Relaxed structures: Pm-3m BaMoO3(100) on P-43m Cu3VSe4(100)

4 cells of BaMoO3(100) on 2 of Cu3VSe4(100), with [001] along [011]; the film is strained by −2.7% and −2.7% in the plane and +2.3% along its normal. The learned potential PET-MAD placed the film on the substrate, for up to three pairs of terminations. DFT then relaxed up to 6 Å on each side of the interface, with the rest of the substrate held and the rest of the film rigid, and the same atoms of each slab alone.

The interface (12 Ba, 24 Cu, 12 Mo, 36 O, 32 Se and 8 V atoms), relaxed in r2SCAN+rVV10:
124
Lattice="5.5464 5.5464 0 -5.5464 5.5464 0 0 0 48" pbc="T T F"
Cu 2.764 2.769 7.268
Se 1.376 1.379 8.415
Se -1.466 4.08 8.36
Se 1.457 7.002 8.358
Se -1.387 9.703 8.415
Cu -2.738 5.523 9.748
Cu 2.727 5.563 9.75
Cu 0.015 8.27 9.749
V 2.77 8.315 9.724
Cu -0.022 2.81 9.751
V 2.768 2.768 9.81
Se 1.412 4.126 11.126
Se -1.422 6.956 11.126
Se 4.125 6.958 11.105
Se 1.412 9.669 11.104
Cu -2.773 2.773 12.532
Cu 2.773 2.773 12.532
Se 1.415 1.415 13.947
Se -1.415 4.131 13.947
Se 4.131 4.131 13.947
Se 1.415 6.962 13.947
V -2.773 2.773 15.305
Cu 0 2.773 15.305
V 2.773 2.773 15.305
Cu -2.773 5.546 15.305
Cu 2.773 5.546 15.305
Cu 0 8.32 15.305
Se -1.415 1.415 16.663
Se -4.131 4.131 16.663
Se 1.415 4.131 16.663
Se -1.415 6.962 16.663
Cu -2.773 2.773 18.079
Cu 2.773 2.773 18.079
Se 1.415 1.415 19.494
Se -1.415 4.131 19.494
Se 4.131 4.131 19.494
Se 1.415 6.962 19.494
V -2.773 2.773 20.852
Cu 0 2.773 20.852
V 2.773 2.773 20.852
Cu -2.773 5.546 20.852
Cu 2.773 5.546 20.852
Cu 0 8.32 20.852
Se -1.415 1.415 22.21
Se -4.131 4.131 22.21
Se 1.415 4.131 22.21
Se -1.415 6.962 22.21
Cu -2.769 2.778 23.596
Cu 2.778 2.779 23.635
Se -1.395 4.157 24.994
Se 1.402 6.953 24.998
Se 1.422 1.427 25.062
Se 4.132 4.137 25.06
V -2.77 2.783 26.299
Cu 0.02 2.833 26.402
V 2.777 2.783 26.439
Cu 2.729 5.54 26.402
Cu -2.719 5.573 26.401
Cu -0.012 8.281 26.401
Se -1.345 1.36 27.687
Se -4.194 4.209 27.685
Se 1.418 4.143 27.808
Se -1.409 6.97 27.808
Cu -2.765 2.79 28.795
O 0.002 0.013 30.446
Mo 1.395 4.166 30.433
O 0.003 5.559 30.444
Mo -1.39 6.951 30.432
Mo -1.336 1.351 30.517
O 0.012 2.776 30.484
O 2.776 2.786 30.477
Mo -4.206 4.221 30.517
O 2.785 5.55 30.484
O -2.781 5.569 30.483
O -0.007 8.342 30.483
O -2.771 2.787 30.64
Ba 1.412 1.422 32.427
Ba 4.139 4.149 32.427
Ba -1.366 4.191 32.416
Ba 1.371 6.927 32.416
O -1.35 1.364 32.545
O -4.192 4.207 32.545
O 1.38 4.181 32.544
O -1.375 6.936 32.544
O 0.003 0.011 34.591
Mo -1.383 1.396 34.572
O -2.771 2.784 34.564
O 0.003 2.785 34.58
O 2.776 2.784 34.577
Mo -4.159 4.172 34.572
Mo 1.388 4.172 34.571
O -2.77 5.558 34.58
O 0.003 5.558 34.585
O 2.775 5.557 34.58
Mo -1.383 6.943 34.571
O 0.002 8.33 34.58
O -1.383 1.398 36.622
Ba 1.388 1.396 36.633
O -4.156 4.171 36.622
Ba -1.385 4.17 36.633
O 1.39 4.171 36.622
Ba 4.161 4.17 36.633
O -1.383 6.945 36.622
Ba 1.388 6.943 36.633
O 0.004 0.01 38.72
Mo -1.383 1.397 38.701
O -2.769 2.784 38.72
O 0.003 2.783 38.721
O 2.777 2.784 38.72
Mo -4.156 4.17 38.701
Mo 1.39 4.17 38.701
O -2.77 5.556 38.721
O 0.004 5.557 38.72
O 2.776 5.556 38.721
Mo -1.383 6.943 38.701
O 0.003 8.329 38.721
Ba 1.392 1.399 40.725
Ba -1.381 4.172 40.725
Ba 4.165 4.172 40.725
Ba 1.392 6.945 40.725
O -1.385 1.395 40.765
O -4.158 4.168 40.765
O 1.389 4.168 40.765
O -1.385 6.941 40.765

The slab of P-43m Cu3VSe4(100) alone (24 Cu, 32 Se and 8 V atoms), relaxed in r2SCAN+rVV10:
64
Lattice="5.5464 5.5464 0 -5.5464 5.5464 0 0 0 35.84" pbc="T T F"
Cu 2.764 2.769 7.108
Se -1.466 4.08 8.201
Se 1.457 7.002 8.198
Se 1.376 1.379 8.256
Se -1.387 9.703 8.256
Cu -0.022 2.81 9.592
Cu -2.738 5.523 9.589
Cu 2.727 5.563 9.591
Cu 0.015 8.27 9.59
V 2.77 8.315 9.564
V 2.768 2.768 9.651
Se 4.125 6.958 10.945
Se 1.412 9.669 10.944
Se 1.412 4.126 10.967
Se -1.422 6.956 10.966
Cu -2.773 2.773 12.373
Cu 2.773 2.773 12.373
Se 1.415 1.415 13.788
Se -1.415 4.131 13.788
Se 4.131 4.131 13.788
Se 1.415 6.962 13.788
V -2.773 2.773 15.146
Cu 0 2.773 15.146
V 2.773 2.773 15.146
Cu -2.773 5.546 15.146
Cu 2.773 5.546 15.146
Cu 0 8.32 15.146
Se -1.415 1.415 16.504
Se -4.131 4.131 16.504
Se 1.415 4.131 16.504
Se -1.415 6.962 16.504
Cu -2.773 2.773 17.919
Cu 2.773 2.773 17.919
Se 1.415 1.415 19.335
Se -1.415 4.131 19.335
Se 4.131 4.131 19.335
Se 1.415 6.962 19.335
V -2.773 2.773 20.692
Cu 0 2.773 20.692
V 2.773 2.773 20.692
Cu -2.773 5.546 20.692
Cu 2.773 5.546 20.692
Cu 0 8.32 20.692
Se -1.415 1.415 22.05
Se -4.131 4.131 22.05
Se 1.415 4.131 22.05
Se -1.415 6.962 22.05
Cu -2.773 2.773 23.453
Cu 2.776 2.776 23.474
Se 1.415 1.415 24.885
Se -1.412 4.134 24.859
Se 4.136 4.136 24.887
Se 1.414 6.961 24.863
V -2.772 2.775 26.183
Cu 0.019 2.819 26.234
Cu 2.731 5.531 26.237
Cu -2.727 5.566 26.234
Cu -0.015 8.278 26.238
V 2.775 2.775 26.265
Se -1.378 1.385 27.568
Se 1.462 4.087 27.627
Se -4.162 4.168 27.568
Se -1.46 7.008 27.627
Cu -2.76 2.787 28.71

The strained slab of Pm-3m BaMoO3(100) alone (12 Ba, 12 Mo and 36 O atoms), relaxed in r2SCAN+rVV10:
60
Lattice="5.5464 5.5464 0 -5.5464 5.5464 0 0 0 24" pbc="T T F"
O 0.002 0.019 6.821
O -2.771 2.792 6.821
O 0.002 2.792 6.821
O 2.776 2.792 6.821
O -2.771 5.565 6.821
O 0.002 5.565 6.821
O 2.775 5.565 6.821
O 0.002 8.338 6.821
Mo -1.384 1.405 6.901
Mo -4.157 4.179 6.901
Mo 1.389 4.179 6.901
Mo -1.384 6.952 6.901
Ba 1.389 1.406 8.794
Ba -1.384 4.179 8.794
Ba 4.162 4.179 8.794
Ba 1.389 6.952 8.794
O -1.385 1.406 8.896
O -4.158 4.179 8.896
O 1.389 4.179 8.896
O -1.385 6.952 8.896
O 0.002 0.019 10.954
Mo -1.385 1.406 10.965
O -2.771 2.792 10.954
O 0.002 2.793 10.954
O 2.776 2.792 10.954
Mo -4.158 4.179 10.965
Mo 1.389 4.179 10.965
O -2.771 5.566 10.954
O 0.002 5.566 10.954
O 2.775 5.566 10.954
Mo -1.385 6.952 10.965
O 0.002 8.339 10.954
O -1.383 1.407 13.007
Ba 1.387 1.406 13.018
O -4.157 4.181 13.007
Ba -1.386 4.179 13.018
O 1.39 4.181 13.007
Ba 4.161 4.179 13.018
O -1.383 6.954 13.007
Ba 1.387 6.952 13.018
O 0.004 0.02 15.105
Mo -1.383 1.406 15.086
O -2.77 2.793 15.105
O 0.003 2.792 15.106
O 2.777 2.793 15.105
Mo -4.157 4.179 15.086
Mo 1.39 4.179 15.086
O -2.77 5.566 15.106
O 0.004 5.566 15.105
O 2.776 5.566 15.106
Mo -1.383 6.952 15.086
O 0.003 8.339 15.106
O -1.385 1.404 17.15
Ba 1.392 1.408 17.11
O -4.158 4.177 17.15
Ba -1.382 4.181 17.11
O 1.388 4.177 17.15
Ba 4.165 4.181 17.11
O -1.385 6.951 17.15
Ba 1.392 6.954 17.11

The interface (12 Ba, 24 Cu, 12 Mo, 36 O, 32 Se and 8 V atoms), relaxed in r2SCAN+rVV10:
124
Lattice="5.5464 5.5464 0 -5.5464 5.5464 0 0 0 48" pbc="T T F"
Cu 2.764 2.769 7.126
Se -1.466 4.08 8.219
Se 1.457 7.002 8.216
Se 1.376 1.379 8.273
Se -1.387 9.703 8.273
Cu -0.022 2.81 9.61
Cu -2.738 5.523 9.607
Cu 2.727 5.563 9.608
Cu 0.015 8.27 9.607
V 2.77 8.315 9.582
V 2.768 2.768 9.668
Se 1.412 4.126 10.985
Se -1.422 6.956 10.984
Se 4.125 6.958 10.963
Se 1.412 9.669 10.962
Cu -2.773 2.773 12.39
Cu 2.773 2.773 12.39
Se 1.415 1.415 13.806
Se -1.415 4.131 13.806
Se 4.131 4.131 13.806
Se 1.415 6.962 13.806
V -2.773 2.773 15.164
Cu 0 2.773 15.164
V 2.773 2.773 15.164
Cu -2.773 5.546 15.164
Cu 2.773 5.546 15.164
Cu 0 8.32 15.164
Se -1.415 1.415 16.521
Se -4.131 4.131 16.521
Se 1.415 4.131 16.521
Se -1.415 6.962 16.521
Cu -2.773 2.773 17.937
Cu 2.773 2.773 17.937
Se 1.415 1.415 19.352
Se -1.415 4.131 19.352
Se 4.131 4.131 19.352
Se 1.415 6.962 19.352
V -2.773 2.773 20.71
Cu 0 2.773 20.71
V 2.773 2.773 20.71
Cu -2.773 5.546 20.71
Cu 2.773 5.546 20.71
Cu 0 8.32 20.71
Se -1.415 1.415 22.068
Se -4.131 4.131 22.068
Se 1.415 4.131 22.068
Se -1.415 6.962 22.068
Cu -2.77 2.776 23.45
Cu 2.776 2.776 23.478
Se -1.404 4.144 24.846
Se 1.409 6.957 24.847
Se 1.423 1.425 24.905
Se 4.128 4.13 24.902
V -2.771 2.779 26.178
Cu 0.024 2.836 26.225
Cu 2.72 5.53 26.225
Cu -2.712 5.573 26.225
Cu -0.019 8.268 26.224
V 2.776 2.778 26.277
Se -4.171 4.179 27.549
Se -1.371 1.38 27.552
Se 1.428 4.127 27.648
Se -1.421 6.977 27.648
Cu -2.772 2.78 28.752
Ba 0.061 2.782 30.509
Ba 2.774 5.493 30.509
Ba -2.775 5.617 30.508
Ba -0.062 8.328 30.509
O -2.774 2.782 30.621
O -0.001 0.009 30.696
O 2.773 2.782 30.737
O -0.001 5.555 30.706
Mo -0.001 0.009 32.662
O -1.387 1.395 32.682
O 1.385 1.394 32.697
Mo -2.774 2.782 32.688
Mo 2.772 2.782 32.709
O -4.161 4.169 32.682
O -1.386 4.17 32.677
O 1.385 4.17 32.703
O 4.16 4.17 32.697
Mo -0.001 5.555 32.664
O -1.387 6.941 32.703
O 1.384 6.941 32.677
Ba -0.007 2.782 34.731
Ba -2.774 5.55 34.731
Ba 2.773 5.561 34.731
Ba 0.005 8.329 34.731
O -0.001 0.009 34.801
O -2.774 2.782 34.785
O 2.773 2.782 34.812
O -0.001 5.556 34.803
Mo -0.001 0.009 36.813
O -1.386 1.397 36.834
O 1.386 1.396 36.835
Mo -2.774 2.782 36.813
Mo 2.773 2.782 36.813
O -4.16 4.17 36.834
O -1.387 4.169 36.835
O 1.387 4.17 36.834
O 4.159 4.169 36.835
Mo -0.001 5.556 36.813
O -1.386 6.943 36.834
O 1.386 6.942 36.835
O -0.001 0.006 38.899
O -2.774 2.779 38.899
Ba -0.002 2.782 38.93
O 2.773 2.779 38.899
Ba -2.775 5.555 38.93
O -0.001 5.552 38.899
Ba 2.771 5.555 38.93
Ba -0.002 8.329 38.93
Mo 0.001 0.01 40.864
O -1.387 1.397 40.95
O 1.386 1.395 40.948
Mo -2.772 2.783 40.864
Mo 2.774 2.783 40.864
O -4.16 4.17 40.95
O -1.388 4.168 40.948
O 1.387 4.17 40.95
O 4.159 4.168 40.948
Mo 0.001 5.556 40.864
O -1.387 6.944 40.95
O 1.386 6.941 40.948

The strained slab of Pm-3m BaMoO3(100) alone (12 Ba, 12 Mo and 36 O atoms), relaxed in r2SCAN+rVV10:
60
Lattice="5.5464 5.5464 0 -5.5464 5.5464 0 0 0 24" pbc="T T F"
O -0.002 0.013 6.787
O -2.776 2.786 6.787
Ba -0.002 2.787 6.813
O 2.771 2.786 6.788
Ba -2.775 5.56 6.813
O -0.002 5.559 6.788
Ba 2.771 5.56 6.813
Ba -0.002 8.333 6.813
Mo -0.002 0.013 8.844
Mo -2.775 2.786 8.844
Mo 2.771 2.786 8.844
Mo -0.002 5.559 8.844
O -1.389 1.399 8.851
O 1.384 1.399 8.851
O -4.162 4.173 8.851
O -1.389 4.173 8.851
O 1.384 4.173 8.852
O 4.157 4.173 8.851
O -1.389 6.946 8.852
O 1.384 6.946 8.851
Ba -0.002 2.786 10.931
Ba -2.775 5.559 10.931
Ba 2.771 5.559 10.931
Ba -0.002 8.332 10.931
O -0.002 0.013 10.989
O -2.775 2.786 10.989
O 2.771 2.786 10.989
O -0.002 5.559 10.989
Mo -0.002 0.012 13.013
O -1.388 1.399 13.035
O 1.384 1.399 13.036
Mo -2.775 2.785 13.013
Mo 2.771 2.785 13.013
O -4.161 4.173 13.035
O -1.389 4.172 13.036
O 1.385 4.173 13.035
O 4.158 4.172 13.036
Mo -0.002 5.558 13.013
O -1.388 6.946 13.035
O 1.385 6.945 13.036
O -0.002 0.009 15.1
O -2.775 2.782 15.1
Ba -0.003 2.785 15.131
O 2.771 2.782 15.1
Ba -2.777 5.558 15.131
O -0.002 5.555 15.1
Ba 2.77 5.558 15.131
Ba -0.003 8.331 15.131
Mo -0.001 0.013 17.064
O 1.384 1.397 17.149
Mo -2.774 2.786 17.064
Mo 2.772 2.786 17.064
O -1.389 4.171 17.149
O 4.157 4.171 17.149
Mo -0.001 5.559 17.064
O 1.384 6.944 17.149
O -1.388 1.4 17.15
O -4.161 4.173 17.15
O 1.385 4.173 17.15
O -1.388 6.947 17.15
